Relaxed structures from a DFT study of trifluoroacetylacetone (enol) adsorbed on amorphous HfO2 with 6.7 OH per nm²

They can include metastable forms and reference structures, such as a clean host or a free molecule. Learned potentials proposed many of the starting structures, and made any amorphous part.

A slab (C5F3H19Hf28O65), relaxed in r2SCAN+rVV10 with the first 49 atoms held:
120
Lattice="11.0452 0 0 -0.3012 10.8186 0 0 0 34" pbc="T T F"
H 3.936 6.808 5
O 4.146 7.473 5.655
H 0.503 1.544 6.021
H 2.618 3.776 6.006
O 1.034 0.885 6.479
O 1.971 3.436 6.627
H 6.892 8.544 6.691
O 1.544 9.102 6.869
O 9.528 8.735 7.066
Hf 3.057 7.979 7.209
H 4.377 10.627 7.22
O 2.018 6.307 7.3
O 4.565 9.685 7.311
O 6.901 8.257 7.61
Hf -0.088 9.996 7.559
O 10.165 4.413 7.75
Hf 2.333 1.742 7.914
O 4.261 1.958 7.916
Hf 1.026 4.792 7.981
H 6.879 6.044 7.958
O 9.872 0.572 8.287
O 6.962 5.309 8.578
O 7.571 2.533 8.751
Hf 8.725 8.243 8.782
O 1.72 0.124 8.932
Hf 5.617 9.168 9.042
O 1.548 3.061 9.13
Hf 8.717 4.309 9.109
O 3.958 7.954 9.117
Hf 5.618 2.347 9.356
O 9.403 6.454 9.389
O 10.53 9.066 9.431
O 5.564 0.263 9.567
Hf 8.797 1.012 9.78
O 7.66 9.826 9.836
O 0.983 5.385 9.872
O 5.046 4.194 9.951
O 6.887 7.56 9.973
O 9.74 2.813 10.215
Hf 6.206 5.764 10.69
O 1.466 8.172 10.661
Hf 0.733 10.249 10.7
Hf -0.152 6.857 10.828
Hf 0.517 3.438 10.92
O 7.726 4.499 10.956
O 4.279 2.079 11.061
O 6.846 1.814 11.203
Hf 3.387 7.977 11.179
O 5.192 9.052 11.168
O 9.956 0.155 11.258
O 0.982 1.478 11.341
O 4.176 6.112 11.333
O 2.784 10.158 11.537
Hf 5.192 0.305 11.641
O 10.295 5.037 11.587
Hf 4.027 3.995 11.776
O 9.399 8.085 11.794
Hf 7.378 8.731 11.767
O 2.082 3.881 12.162
O 6.732 6.911 12.481
Hf 7.476 3.112 12.614
O 5.78 4.255 12.604
O 6.678 10.467 12.566
O 0.435 9.9 12.723
O 0.382 6.866 12.92
Hf 10.779 1.06 12.97
O 8.849 1.693 13.239
O 10.955 3.15 13.215
O 3.01 8.105 13.246
O 4.371 0.202 13.486
Hf 10.219 5.146 13.569
Hf 10.158 8.57 13.747
Hf 2.241 10.067 13.731
O 8.279 4.686 13.799
H 5.808 4.839 13.929
O 7.98 8.79 13.864
O 3.199 5.216 14.014
O 1.54 1.231 14.081
O 6.533 1.891 14.108
Hf 1.85 3.311 14.151
Hf 7.934 0.163 14.269
O 3.887 2.872 14.257
Hf 7.41 6.689 14.373
Hf 1.919 6.798 14.381
O 9.705 10.516 14.464
O 9.448 6.818 14.625
O 0.733 5.038 14.819
O 5.894 5.266 14.859
O 0.974 8.602 14.858
Hf 4.895 1.3 15.068
O 6.07 10.594 15.62
O 3.091 10.617 15.656
Hf 4.166 4.658 15.784
H 5.954 9.651 15.846
H 10.631 0.12 15.909
O 6.588 7.638 15.929
H 7.454 3.572 15.981
O 8.652 1.309 16.068
O 2.324 3.577 16.245
O 2.94 6.436 16.179
H 2.485 10.62 16.401
H 6.01 7.13 16.518
O 4.953 2.755 16.627
H 1.652 4.18 16.587
O 0.185 0.197 16.735
C 9.036 2.317 16.685
C 8.162 3.524 16.803
H 8.753 4.439 16.866
H 3.134 6.885 17.006
C 0.123 1.294 17.428
C 10.282 2.329 17.391
O 4.885 5.487 17.492
H 4.844 2.672 17.576
H 7.597 3.43 17.737
F 2.41 0.959 18.033
H 10.49 3.176 18.027
H 5.626 5.108 17.967
C 1.202 1.305 18.509
F 1.33 2.495 19.101
F 0.88 0.408 19.457

A slab (C5F3H19Hf28O65), relaxed in r2SCAN+rVV10 with the first 49 atoms held:
120
Lattice="11.0452 0 0 -0.3012 10.8186 0 0 0 34" pbc="T T F"
H 3.936 6.808 5
O 4.146 7.473 5.655
H 0.503 1.544 6.021
H 2.618 3.776 6.006
O 1.034 0.885 6.479
O 1.971 3.436 6.627
H 6.892 8.544 6.691
O 1.544 9.102 6.869
O 9.528 8.735 7.066
Hf 3.057 7.979 7.209
H 4.377 10.627 7.22
O 2.018 6.307 7.3
O 4.565 9.685 7.311
O 6.901 8.257 7.61
Hf -0.088 9.996 7.559
O 10.165 4.413 7.75
Hf 2.333 1.742 7.914
O 4.261 1.958 7.916
Hf 1.026 4.792 7.981
H 6.879 6.044 7.958
O 9.872 0.572 8.287
O 6.962 5.309 8.578
O 7.571 2.533 8.751
Hf 8.725 8.243 8.782
O 1.72 0.124 8.932
Hf 5.617 9.168 9.042
O 1.548 3.061 9.13
Hf 8.717 4.309 9.109
O 3.958 7.954 9.117
Hf 5.618 2.347 9.356
O 9.403 6.454 9.389
O 10.53 9.066 9.431
O 5.564 0.263 9.567
Hf 8.797 1.012 9.78
O 7.66 9.826 9.836
O 0.983 5.385 9.872
O 5.046 4.194 9.951
O 6.887 7.56 9.973
O 9.74 2.813 10.215
Hf 6.206 5.764 10.69
O 1.466 8.172 10.661
Hf 0.733 10.249 10.7
Hf -0.152 6.857 10.828
Hf 0.517 3.438 10.92
O 7.726 4.499 10.956
O 4.279 2.079 11.061
O 6.846 1.814 11.203
Hf 3.387 7.977 11.179
O 5.192 9.052 11.168
O 9.956 0.157 11.258
O 0.982 1.478 11.341
O 4.177 6.112 11.335
O 2.786 10.158 11.535
Hf 5.189 0.303 11.639
O 10.294 5.038 11.588
Hf 4.03 3.992 11.783
O 9.398 8.087 11.794
Hf 7.376 8.733 11.768
O 2.082 3.888 12.159
O 6.732 6.912 12.482
Hf 7.479 3.111 12.61
O 5.787 4.258 12.604
O 6.676 10.47 12.568
O 0.437 9.9 12.721
O 0.384 6.867 12.919
Hf 10.778 1.06 12.97
O 8.849 1.695 13.245
O 10.956 3.151 13.212
O 3.011 8.109 13.246
O 4.369 0.205 13.485
Hf 10.223 5.148 13.57
Hf 10.158 8.572 13.745
Hf 2.241 10.068 13.732
O 8.281 4.687 13.798
H 5.82 4.83 13.933
O 7.977 8.789 13.865
O 3.204 5.224 14.011
O 1.539 1.233 14.08
O 6.542 1.903 14.126
Hf 1.851 3.309 14.144
O 3.89 2.877 14.226
Hf 7.936 0.161 14.275
Hf 7.411 6.693 14.374
Hf 1.92 6.801 14.38
O 9.705 10.511 14.453
O 9.448 6.82 14.623
O 0.739 5.037 14.815
O 5.905 5.255 14.865
O 0.974 8.604 14.858
Hf 4.895 1.307 15.059
O 6.06 10.592 15.61
O 3.088 10.624 15.655
H 7.883 3.78 15.806
Hf 4.168 4.664 15.775
H 5.939 9.652 15.838
H 10.637 0.135 15.943
O 6.58 7.639 15.927
O 8.677 1.251 16.092
O 2.327 3.571 16.24
O 2.945 6.44 16.174
H 2.479 10.625 16.398
H 6.014 7.128 16.524
H 1.652 4.176 16.574
O 0.209 0.212 16.745
C 9.006 2.26 16.743
O 4.902 2.73 16.654
C 8.093 3.431 16.822
H 3.133 6.877 17.008
H 7.128 3.104 17.218
H 8.501 4.245 17.42
C 0.119 1.29 17.468
C 10.243 2.293 17.466
H 4.497 2.606 17.518
O 4.872 5.478 17.493
F 2.419 0.985 18.041
H 5.573 5.051 17.989
H 10.423 3.129 18.126
C 1.21 1.313 18.535
F 1.331 2.505 19.125
F 0.917 0.411 19.485

A slab (C5F3H19Hf28O65), relaxed in r2SCAN+rVV10 with the first 49 atoms held:
120
Lattice="11.0452 0 0 -0.3012 10.8186 0 0 0 34" pbc="T T F"
H 3.936 6.808 5
O 4.146 7.473 5.655
H 0.503 1.544 6.021
H 2.618 3.776 6.006
O 1.034 0.885 6.479
O 1.971 3.436 6.627
H 6.892 8.544 6.691
O 1.544 9.102 6.869
O 9.528 8.735 7.066
Hf 3.057 7.979 7.209
H 4.377 10.627 7.22
O 2.018 6.307 7.3
O 4.565 9.685 7.311
O 6.901 8.257 7.61
Hf -0.088 9.996 7.559
O 10.165 4.413 7.75
Hf 2.333 1.742 7.914
O 4.261 1.958 7.916
Hf 1.026 4.792 7.981
H 6.879 6.044 7.958
O 9.872 0.572 8.287
O 6.962 5.309 8.578
O 7.571 2.533 8.751
Hf 8.725 8.243 8.782
O 1.72 0.124 8.932
Hf 5.617 9.168 9.042
O 1.548 3.061 9.13
Hf 8.717 4.309 9.109
O 3.958 7.954 9.117
Hf 5.618 2.347 9.356
O 9.403 6.454 9.389
O 10.53 9.066 9.431
O 5.564 0.263 9.567
Hf 8.797 1.012 9.78
O 7.66 9.826 9.836
O 0.983 5.385 9.872
O 5.046 4.194 9.951
O 6.887 7.56 9.973
O 9.74 2.813 10.215
Hf 6.206 5.764 10.69
O 1.466 8.172 10.661
Hf 0.733 10.249 10.7
Hf -0.152 6.857 10.828
Hf 0.517 3.438 10.92
O 7.726 4.499 10.956
O 4.279 2.079 11.061
O 6.846 1.814 11.203
Hf 3.387 7.977 11.179
O 5.192 9.052 11.168
O 9.969 0.174 11.259
O 0.996 1.489 11.349
O 4.177 6.124 11.345
Hf 5.159 0.3 11.633
O 10.285 5.044 11.594
O 2.789 10.191 11.557
Hf 7.377 8.691 11.749
Hf 4.038 3.961 11.817
O 9.405 8.104 11.798
O 2.072 3.988 12.148
O 6.748 6.889 12.47
O 6.703 10.464 12.486
Hf 7.491 3.147 12.587
O 5.812 4.308 12.597
O 0.449 9.913 12.732
O 0.397 6.873 12.914
Hf 10.783 1.068 12.991
O -0.06 3.159 13.197
O 3.004 8.122 13.246
O 8.856 1.739 13.271
O 4.473 0.072 13.539
Hf 10.249 5.152 13.578
Hf 10.148 8.615 13.742
O 8.304 4.708 13.829
Hf 2.251 10.093 13.76
O 3.877 2.812 13.879
H 5.783 4.916 13.906
O 7.925 8.76 13.863
O 6.538 1.899 14.036
Hf 7.891 0.156 14.145
O 1.551 1.232 14.08
Hf 1.872 3.331 14.113
O 3.226 5.249 14.086
Hf 7.467 6.686 14.383
Hf 1.915 6.819 14.369
O 9.609 10.527 14.393
O 9.503 6.849 14.613
O 0.771 5.029 14.825
O 5.875 5.362 14.831
O 0.98 8.638 14.869
Hf 4.849 1.446 14.969
O 6.512 0.039 15.721
O 3.089 10.8 15.7
Hf 4.202 4.849 15.859
F 10.198 2.559 16.144
O 2.603 3.432 16.138
O 6.902 7.465 16.134
H 6.055 9.991 16.122
O 2.947 6.577 16.187
H 2.747 0.15 16.395
O 5.213 2.998 16.422
H 6.158 3.117 16.574
H 6.251 7.012 16.694
H 1.917 3.637 16.8
F 8.336 3.356 16.923
H 3.016 7.074 17.006
H 10.485 8.774 16.965
C 9.634 3.142 17.22
H 8.666 5.723 17.268
H 8.824 8.145 17.255
O 4.929 5.699 17.542
C 9.71 5.657 17.535
C 10.385 4.433 17.579
C 9.846 8.184 17.63
C 10.425 6.83 17.749
O 0.55 4.28 17.876
H 5.472 5.181 18.141
H 0.908 5.809 18.071
O 0.649 6.786 18.064
F 9.681 2.263 18.225
H 9.871 8.674 18.607

A slab (C5F3H19Hf28O65), relaxed in r2SCAN+rVV10 with the first 49 atoms held:
120
Lattice="11.0452 0 0 -0.3012 10.8186 0 0 0 34" pbc="T T F"
H 3.936 6.808 5
O 4.146 7.473 5.655
H 0.503 1.544 6.021
H 2.618 3.776 6.006
O 1.034 0.885 6.479
O 1.971 3.436 6.627
H 6.892 8.544 6.691
O 1.544 9.102 6.869
O 9.528 8.735 7.066
Hf 3.057 7.979 7.209
H 4.377 10.627 7.22
O 2.018 6.307 7.3
O 4.565 9.685 7.311
O 6.901 8.257 7.61
Hf -0.088 9.996 7.559
O 10.165 4.413 7.75
Hf 2.333 1.742 7.914
O 4.261 1.958 7.916
Hf 1.026 4.792 7.981
H 6.879 6.044 7.958
O 9.872 0.572 8.287
O 6.962 5.309 8.578
O 7.571 2.533 8.751
Hf 8.725 8.243 8.782
O 1.72 0.124 8.932
Hf 5.617 9.168 9.042
O 1.548 3.061 9.13
Hf 8.717 4.309 9.109
O 3.958 7.954 9.117
Hf 5.618 2.347 9.356
O 9.403 6.454 9.389
O 10.53 9.066 9.431
O 5.564 0.263 9.567
Hf 8.797 1.012 9.78
O 7.66 9.826 9.836
O 0.983 5.385 9.872
O 5.046 4.194 9.951
O 6.887 7.56 9.973
O 9.74 2.813 10.215
Hf 6.206 5.764 10.69
O 1.466 8.172 10.661
Hf 0.733 10.249 10.7
Hf -0.152 6.857 10.828
Hf 0.517 3.438 10.92
O 7.726 4.499 10.956
O 4.279 2.079 11.061
O 6.846 1.814 11.203
Hf 3.387 7.977 11.179
O 5.192 9.052 11.168
O 9.954 0.164 11.26
O 0.977 1.478 11.33
O 4.173 6.113 11.33
O 2.796 10.177 11.543
Hf 5.159 0.3 11.634
O 10.293 5.038 11.59
Hf 4.025 4.001 11.768
O 9.402 8.089 11.796
Hf 7.381 8.698 11.75
O 2.087 3.876 12.161
O 6.732 6.887 12.468
O 6.695 10.461 12.501
Hf 7.475 3.121 12.615
O 5.773 4.246 12.608
O 0.448 9.9 12.723
O 0.391 6.864 12.916
Hf 10.783 1.064 12.979
O -0.074 3.155 13.217
O 3.016 8.111 13.243
O 8.855 1.726 13.268
O 4.427 0.148 13.521
Hf 10.227 5.145 13.574
Hf 10.157 8.592 13.749
O 8.28 4.702 13.807
Hf 2.245 10.092 13.755
H 5.782 4.885 13.91
O 7.934 8.755 13.856
O 1.574 1.226 14.043
O 3.197 5.206 14.014
O 6.56 1.861 14.106
Hf 7.904 0.137 14.164
Hf 1.858 3.322 14.16
O 3.9 2.865 14.276
Hf 7.43 6.684 14.376
Hf 1.928 6.8 14.371
O 9.633 10.516 14.372
O 9.469 6.831 14.625
O 0.738 5.044 14.828
O 5.867 5.328 14.83
O 0.981 8.617 14.855
Hf 4.902 1.322 15.083
O 6.154 10.644 15.663
O 3.066 10.724 15.703
Hf 4.185 4.678 15.799
H 6.034 9.718 15.935
O 6.733 7.573 16.04
F 10.686 1.933 16.241
O 2.362 3.577 16.239
O 2.96 6.458 16.164
H 2.681 0.063 16.367
F 8.774 0.962 16.59
O 5.046 2.809 16.598
H 1.679 4.122 16.644
H 6.102 7.071 16.58
C 10.053 1.079 17.046
H 3.062 6.892 17.014
H 8.661 9.346 17.144
H 10.137 6.136 17.166
C 10.485 10.546 17.183
C 9.733 9.356 17.284
O 0.673 10.632 17.315
H 5.378 2.788 17.496
O 4.922 5.525 17.49
H 8.622 6.978 17.587
C 10.379 8.177 17.615
H 0.975 9.055 17.589
C 9.682 6.888 17.817
O 0.632 8.136 17.799
H 5.635 5.14 18.002
F 9.964 1.652 18.256
H 9.823 6.56 18.851

A slab (C5F3H19Hf28O65), relaxed in r2SCAN+rVV10 with the first 49 atoms held:
120
Lattice="11.0452 0 0 -0.3012 10.8186 0 0 0 34" pbc="T T F"
H 3.936 6.808 5
O 4.146 7.473 5.655
H 0.503 1.544 6.021
H 2.618 3.776 6.006
O 1.034 0.885 6.479
O 1.971 3.436 6.627
H 6.892 8.544 6.691
O 1.544 9.102 6.869
O 9.528 8.735 7.066
Hf 3.057 7.979 7.209
H 4.377 10.627 7.22
O 2.018 6.307 7.3
O 4.565 9.685 7.311
O 6.901 8.257 7.61
Hf -0.088 9.996 7.559
O 10.165 4.413 7.75
Hf 2.333 1.742 7.914
O 4.261 1.958 7.916
Hf 1.026 4.792 7.981
H 6.879 6.044 7.958
O 9.872 0.572 8.287
O 6.962 5.309 8.578
O 7.571 2.533 8.751
Hf 8.725 8.243 8.782
O 1.72 0.124 8.932
Hf 5.617 9.168 9.042
O 1.548 3.061 9.13
Hf 8.717 4.309 9.109
O 3.958 7.954 9.117
Hf 5.618 2.347 9.356
O 9.403 6.454 9.389
O 10.53 9.066 9.431
O 5.564 0.263 9.567
Hf 8.797 1.012 9.78
O 7.66 9.826 9.836
O 0.983 5.385 9.872
O 5.046 4.194 9.951
O 6.887 7.56 9.973
O 9.74 2.813 10.215
Hf 6.206 5.764 10.69
O 1.466 8.172 10.661
Hf 0.733 10.249 10.7
Hf -0.152 6.857 10.828
Hf 0.517 3.438 10.92
O 7.726 4.499 10.956
O 4.279 2.079 11.061
O 6.846 1.814 11.203
Hf 3.387 7.977 11.179
O 5.192 9.052 11.168
O 9.966 0.151 11.241
O 0.984 1.476 11.342
O 4.173 6.11 11.33
O 2.788 10.148 11.543
Hf 5.209 0.31 11.65
O 10.299 5.04 11.6
Hf 4.022 3.997 11.761
O 9.407 8.086 11.794
Hf 7.377 8.731 11.765
O 2.084 3.851 12.167
O 6.742 6.898 12.475
Hf 7.47 3.114 12.628
O 5.761 4.259 12.626
O 6.687 10.462 12.563
O 0.451 9.885 12.721
O 0.403 6.858 12.922
Hf 10.761 1.05 12.963
O 8.844 1.712 13.231
O 10.949 3.147 13.219
O 3.02 8.095 13.254
O 4.348 0.223 13.484
Hf 10.214 5.139 13.584
Hf 10.151 8.577 13.738
Hf 2.243 10.069 13.726
O 8.27 4.7 13.796
H 5.825 4.89 13.901
O 7.966 8.76 13.855
O 3.209 5.184 13.979
O 1.524 1.218 14.089
O 6.514 1.867 14.071
Hf 1.819 3.286 14.148
Hf 7.949 0.173 14.283
O 3.861 2.856 14.307
O 9.661 10.497 14.348
Hf 7.42 6.722 14.368
Hf 1.918 6.799 14.377
O 9.46 6.824 14.624
O 0.755 5.04 14.815
O 5.885 5.326 14.848
O 0.995 8.584 14.878
Hf 4.935 1.259 15.096
Hf 4.184 4.561 15.644
O 6.043 10.539 15.58
O 3.074 10.637 15.684
O 6.505 7.773 15.835
H 5.982 9.575 15.769
O 8.487 1.327 16.12
H 0.311 0.826 16.183
O 3.053 6.37 16.179
O 2.345 3.587 16.255
H 2.478 10.635 16.436
O 5.112 2.792 16.547
H 5.998 7.276 16.486
H 1.68 4.199 16.596
C 9.499 1.713 16.76
H 6.034 2.941 16.847
H 3.231 6.959 16.914
C 10.639 0.764 17.01
H 9.974 10.557 17.04
O 7.432 3.944 17.212
C 9.65 3.03 17.267
C 8.673 4.002 17.416
H 6.246 4.964 17.441
O 5.327 5.396 17.482
F 8.468 6.365 17.482
H 10.629 3.275 17.658
H 0.114 1.016 17.934
F 10.448 5.585 17.89
C 9.137 5.337 18.03
H 4.992 5.198 18.362
F 8.866 5.358 19.355

A slab (C5F3H19Hf28O65), relaxed in r2SCAN+rVV10 with the first 49 atoms held:
120
Lattice="11.0452 0 0 -0.3012 10.8186 0 0 0 34" pbc="T T F"
H 3.936 6.808 5
O 4.146 7.473 5.655
H 0.503 1.544 6.021
H 2.618 3.776 6.006
O 1.034 0.885 6.479
O 1.971 3.436 6.627
H 6.892 8.544 6.691
O 1.544 9.102 6.869
O 9.528 8.735 7.066
Hf 3.057 7.979 7.209
H 4.377 10.627 7.22
O 2.018 6.307 7.3
O 4.565 9.685 7.311
O 6.901 8.257 7.61
Hf -0.088 9.996 7.559
O 10.165 4.413 7.75
Hf 2.333 1.742 7.914
O 4.261 1.958 7.916
Hf 1.026 4.792 7.981
H 6.879 6.044 7.958
O 9.872 0.572 8.287
O 6.962 5.309 8.578
O 7.571 2.533 8.751
Hf 8.725 8.243 8.782
O 1.72 0.124 8.932
Hf 5.617 9.168 9.042
O 1.548 3.061 9.13
Hf 8.717 4.309 9.109
O 3.958 7.954 9.117
Hf 5.618 2.347 9.356
O 9.403 6.454 9.389
O 10.53 9.066 9.431
O 5.564 0.263 9.567
Hf 8.797 1.012 9.78
O 7.66 9.826 9.836
O 0.983 5.385 9.872
O 5.046 4.194 9.951
O 6.887 7.56 9.973
O 9.74 2.813 10.215
Hf 6.206 5.764 10.69
O 1.466 8.172 10.661
Hf 0.733 10.249 10.7
Hf -0.152 6.857 10.828
Hf 0.517 3.438 10.92
O 7.726 4.499 10.956
O 4.279 2.079 11.061
O 6.846 1.814 11.203
Hf 3.387 7.977 11.179
O 5.192 9.052 11.168
O 9.972 0.171 11.237
O 0.997 1.497 11.359
O 4.181 6.128 11.353
O 2.774 10.168 11.54
O 10.29 5.05 11.595
Hf 5.217 0.308 11.655
Hf 4.032 3.955 11.811
O 9.399 8.106 11.81
Hf 7.372 8.741 11.773
O 2.06 4.026 12.161
O 6.773 6.886 12.445
Hf 7.479 3.105 12.608
O 5.804 4.323 12.608
O 6.685 10.453 12.625
O 0.436 9.903 12.723
O 0.4 6.871 12.92
Hf 10.735 1.06 12.974
O 10.955 3.157 13.192
O 8.816 1.697 13.274
O 2.998 8.142 13.265
O 4.369 0.172 13.487
Hf 10.271 5.139 13.575
Hf 10.139 8.602 13.748
Hf 2.227 10.101 13.726
O 3.834 2.876 13.841
O 8.305 4.717 13.782
H 5.779 4.941 13.851
O 7.917 8.691 13.896
O 6.472 1.919 14.032
O 1.504 1.251 14.098
Hf 1.851 3.312 14.092
O 3.271 5.342 14.104
Hf 7.505 6.62 14.28
O 9.63 10.505 14.337
Hf 7.903 0.158 14.393
Hf 1.893 6.846 14.38
O 9.512 6.812 14.637
O 0.805 5.026 14.805
O 5.89 5.413 14.797
O 0.955 8.636 14.887
Hf 4.786 1.48 14.952
O 5.857 10.797 15.631
O 3.018 10.805 15.688
Hf 4.207 4.925 15.821
O 8.401 1.634 15.998
H 5.544 9.98 16.023
O 2.598 3.493 16.146
O 6.89 7.397 16.188
H 2.612 0.184 16.309
O 2.869 6.559 16.263
O 5.201 3.085 16.384
H 6.165 3.167 16.422
O 8.158 9.693 16.411
H 7.313 8.245 16.483
F 10.289 3.635 16.663
H 1.878 3.84 16.686
H 6.214 6.939 16.791
C 9.175 1.571 16.987
H 2.995 7.094 17.049
H 10.532 8.475 17.268
C 9.051 9.963 17.265
O 5.135 5.922 17.406
C 9.513 2.961 17.54
C 9.74 0.461 17.59
F 8.394 3.69 17.715
C 9.735 8.814 17.942
H 5.657 5.358 17.985
H 9.05 7.977 18.078
H 10.444 0.609 18.395
F 10.168 2.944 18.71
H 10.186 9.095 18.892

A slab (C5F3H19Hf28O65), relaxed in r2SCAN+rVV10 with the first 49 atoms held:
120
Lattice="11.0452 0 0 -0.3012 10.8186 0 0 0 34" pbc="T T F"
H 3.936 6.808 5
O 4.146 7.473 5.655
H 0.503 1.544 6.021
H 2.618 3.776 6.006
O 1.034 0.885 6.479
O 1.971 3.436 6.627
H 6.892 8.544 6.691
O 1.544 9.102 6.869
O 9.528 8.735 7.066
Hf 3.057 7.979 7.209
H 4.377 10.627 7.22
O 2.018 6.307 7.3
O 4.565 9.685 7.311
O 6.901 8.257 7.61
Hf -0.088 9.996 7.559
O 10.165 4.413 7.75
Hf 2.333 1.742 7.914
O 4.261 1.958 7.916
Hf 1.026 4.792 7.981
H 6.879 6.044 7.958
O 9.872 0.572 8.287
O 6.962 5.309 8.578
O 7.571 2.533 8.751
Hf 8.725 8.243 8.782
O 1.72 0.124 8.932
Hf 5.617 9.168 9.042
O 1.548 3.061 9.13
Hf 8.717 4.309 9.109
O 3.958 7.954 9.117
Hf 5.618 2.347 9.356
O 9.403 6.454 9.389
O 10.53 9.066 9.431
O 5.564 0.263 9.567
Hf 8.797 1.012 9.78
O 7.66 9.826 9.836
O 0.983 5.385 9.872
O 5.046 4.194 9.951
O 6.887 7.56 9.973
O 9.74 2.813 10.215
Hf 6.206 5.764 10.69
O 1.466 8.172 10.661
Hf 0.733 10.249 10.7
Hf -0.152 6.857 10.828
Hf 0.517 3.438 10.92
O 7.726 4.499 10.956
O 4.279 2.079 11.061
O 6.846 1.814 11.203
Hf 3.387 7.977 11.179
O 5.192 9.052 11.168
O 9.98 0.169 11.23
O 1.002 1.498 11.358
O 4.181 6.128 11.353
O 2.776 10.165 11.544
O 10.285 5.049 11.588
Hf 5.221 0.306 11.656
Hf 4.031 3.954 11.809
O 9.402 8.109 11.816
Hf 7.375 8.744 11.777
O 2.058 4.031 12.16
O 6.777 6.888 12.447
Hf 7.477 3.108 12.607
O 5.801 4.328 12.607
O 6.687 10.454 12.632
O 0.437 9.904 12.722
O 0.403 6.859 12.921
Hf 10.737 1.06 12.967
O 8.817 1.697 13.25
O 10.954 3.157 13.188
O 2.996 8.133 13.268
O 4.376 0.168 13.489
Hf 10.263 5.139 13.567
Hf 2.228 10.096 13.726
O 3.833 2.876 13.832
O 8.301 4.715 13.789
H 5.774 4.949 13.847
Hf 10.141 8.606 13.757
O 7.916 8.694 13.907
O 6.477 1.928 14.04
O 1.503 1.256 14.098
Hf 1.851 3.314 14.088
O 3.249 5.336 14.111
Hf 7.502 6.631 14.285
O 9.63 10.509 14.329
Hf 7.909 0.177 14.401
Hf 1.882 6.848 14.387
O 9.509 6.809 14.622
O 0.774 5.003 14.833
O 5.88 5.423 14.794
Hf 4.779 1.48 14.948
O 0.961 8.644 14.876
O 6.176 0.021 15.653
O 3.02 10.808 15.685
Hf 4.202 4.933 15.823
O 8.515 1.679 15.953
O 2.604 3.489 16.149
H 5.611 10.046 16.122
O 6.873 7.399 16.195
H 2.619 0.165 16.319
O 2.853 6.554 16.267
O 5.203 3.095 16.374
H 6.166 3.179 16.358
O 8.144 9.747 16.424
H 10.408 3.497 16.467
H 7.287 8.23 16.527
H 1.892 3.863 16.682
H 6.208 6.928 16.801
C 9.38 1.675 16.867
H 2.956 7.088 17.058
C 9.894 3.017 17.307
C 9.016 10.08 17.279
O 5.124 5.926 17.41
F 9.987 7.928 17.417
C 9.862 0.511 17.506
H 9.051 3.666 17.555
H 5.611 5.378 18.032
H 10.569 2.956 18.158
C 9.465 8.911 18.165
H 10.605 0.614 18.281
F 8.397 8.391 18.812
F 10.371 9.246 19.093

A slab (H14Hf28O63), relaxed in r2SCAN+rVV10 with the first 49 atoms held:
105
Lattice="11.0452 0 0 -0.3012 10.8186 0 0 0 30" pbc="T T F"
H 3.936 6.808 5
O 4.146 7.473 5.655
H 0.503 1.544 6.021
H 2.618 3.776 6.006
O 1.034 0.885 6.479
O 1.971 3.436 6.627
H 6.892 8.544 6.691
O 1.544 9.102 6.869
O 9.528 8.735 7.066
Hf 3.057 7.979 7.209
H 4.377 10.627 7.22
O 2.018 6.307 7.3
O 4.565 9.685 7.311
O 6.901 8.257 7.61
Hf -0.088 9.996 7.559
O 10.165 4.413 7.75
Hf 2.333 1.742 7.914
O 4.261 1.958 7.916
Hf 1.026 4.792 7.981
H 6.879 6.044 7.958
O 9.872 0.572 8.287
O 6.962 5.309 8.578
O 7.571 2.533 8.751
Hf 8.725 8.243 8.782
O 1.72 0.124 8.932
Hf 5.617 9.168 9.042
O 1.548 3.061 9.13
Hf 8.717 4.309 9.109
O 3.958 7.954 9.117
Hf 5.618 2.347 9.356
O 9.403 6.454 9.389
O 10.53 9.066 9.431
O 5.564 0.263 9.567
Hf 8.797 1.012 9.78
O 7.66 9.826 9.836
O 0.983 5.385 9.872
O 5.046 4.194 9.951
O 6.887 7.56 9.973
O 9.74 2.813 10.215
Hf 6.206 5.764 10.69
O 1.466 8.172 10.661
Hf 0.733 10.249 10.7
Hf -0.152 6.857 10.828
Hf 0.517 3.438 10.92
O 7.726 4.499 10.956
O 4.279 2.079 11.061
O 6.846 1.814 11.203
Hf 3.387 7.977 11.179
O 5.192 9.052 11.168
O 9.957 0.164 11.263
O 0.981 1.478 11.339
O 4.173 6.113 11.329
O 2.797 10.177 11.549
Hf 5.155 0.3 11.634
O 10.297 5.038 11.595
Hf 7.384 8.697 11.744
Hf 4.027 4.004 11.767
O 9.407 8.091 11.79
O 2.09 3.872 12.16
O 6.734 6.885 12.467
O 6.69 10.459 12.488
Hf 7.482 3.125 12.61
O 5.774 4.243 12.609
O 0.451 9.904 12.729
O 0.39 6.871 12.918
Hf 10.79 1.062 12.99
O -0.07 3.154 13.229
O 3.018 8.109 13.242
O 8.861 1.724 13.26
O 4.432 0.15 13.531
Hf 10.225 5.153 13.58
O 8.282 4.697 13.804
Hf 10.157 8.595 13.752
O 7.942 8.764 13.833
Hf 2.249 10.083 13.76
H 5.798 4.866 13.923
O 3.202 5.2 14.015
Hf 7.914 0.128 14.14
O 1.574 1.226 14.07
O 6.565 1.865 14.093
Hf 1.863 3.327 14.161
O 3.906 2.86 14.298
Hf 7.418 6.694 14.376
Hf 1.929 6.801 14.375
O 9.63 10.519 14.394
O 9.459 6.838 14.618
O 0.747 5.049 14.82
O 5.881 5.309 14.843
O 0.994 8.619 14.86
Hf 4.931 1.325 15.085
O 3.117 10.675 15.709
O 6.245 10.698 15.708
Hf 4.188 4.672 15.802
O 6.637 7.651 15.951
H 6.151 9.769 15.994
O 2.35 3.589 16.246
O 2.96 6.455 16.169
H 6.054 7.148 16.539
H 2.514 10.728 16.455
O 5.04 2.8 16.613
H 1.679 4.168 16.628
H 3.164 6.916 16.986
H 5.398 2.793 17.502
O 4.912 5.527 17.49
H 5.658 5.187 17.987
